CaPbTeBr2 (P2/m)

This crystal was derived from Sr2TeI2 (R-3m; itself a constructed crystal) by replacing Sr by Pb, then replacing I by Br, then replacing 50% of the Pb by Ca in an ordered pattern.

How was it computed?
Structure relaxed by r2SCAN+rVV10 in our DFT code. Also run on that structure: the hybrid HSE06 (VASP).

Computing times, on virtual CPUs of a shared AMD EPYC server
Method | k-points | One run
r2SCAN+rVV10 (our DFT code) | 5×3×3 | 62 s on 1 CPU
r2SCAN+rVV10 (VASP) | 5×3×3 | not given
r2SCAN (VASP) | 5×3×3 | not given
TASK (VASP) | 5×3×3 | not given
PBE0-1/3 (VASP) | 3×2×1 | not given
HSE06 (VASP) | 3×2×1 | not given
One run is the wall time to compute the 10-atom cell from scratch, at fixed geometry with those k-points, plus any analysis of its bands, orbitals and charges, which differs between methods.

Spin-orbit coupling is left out of the properties listed below, though the crystal holds Pb and Te. The formation energy's elemental references include the Br2 molecule.

Where are the atoms?
The crystal is monoclinic (P2/m). Its primitive cell in JSON:
{"lattice_angstrom": [[-2.2148, 3.8362, 0.0], [-6.7196, -3.8796, -0.0281], [2.2717, 1.3116, 9.8114]], "species": ["Ca", "Ca", "Pb", "Pb", "Te", "Te", "Br", "Br", "Br", "Br"], "fractional": [[0.5, 0.9012, 0.1973], [0.5, 0.0988, 0.8027], [0.0, 0.3929, 0.1923], [0.0, 0.6071, 0.8077], [0.0, 0.0, 0.0], [0.5, 0.5, 0.0], [0.0, 0.2003, 0.6574], [0.5, 0.7331, 0.6445], [0.0, 0.7997, 0.3426], [0.5, 0.2669, 0.3555]]}

What is known of its stability?
At 0 K, r2SCAN+rVV10 finds no imaginary vibration at the zone centre. Its r2SCAN+rVV10 energy of mixing from Pb2TeBr2 and Ca2TeBr2 in the R-3m structure is −4 meV/atom.

What does the calculation predict?
Band gap (eV): r2SCAN+rVV10 gives 2.30, HSE06 gives 2.62
Formation energy (eV/atom): r2SCAN+rVV10 gives −1.594
Volume per atom (Å³): r2SCAN+rVV10 gives 33.69

In r2SCAN+rVV10 the gap is nearly direct in this ordered cell; the conduction edge is mainly Pb p. PBE0-1/3 typically makes a semiconductor's gap 1.1 eV too wide. The hybrid PBE0-1/3 in the program VASP disagrees on the band gap, giving 3.63 eV.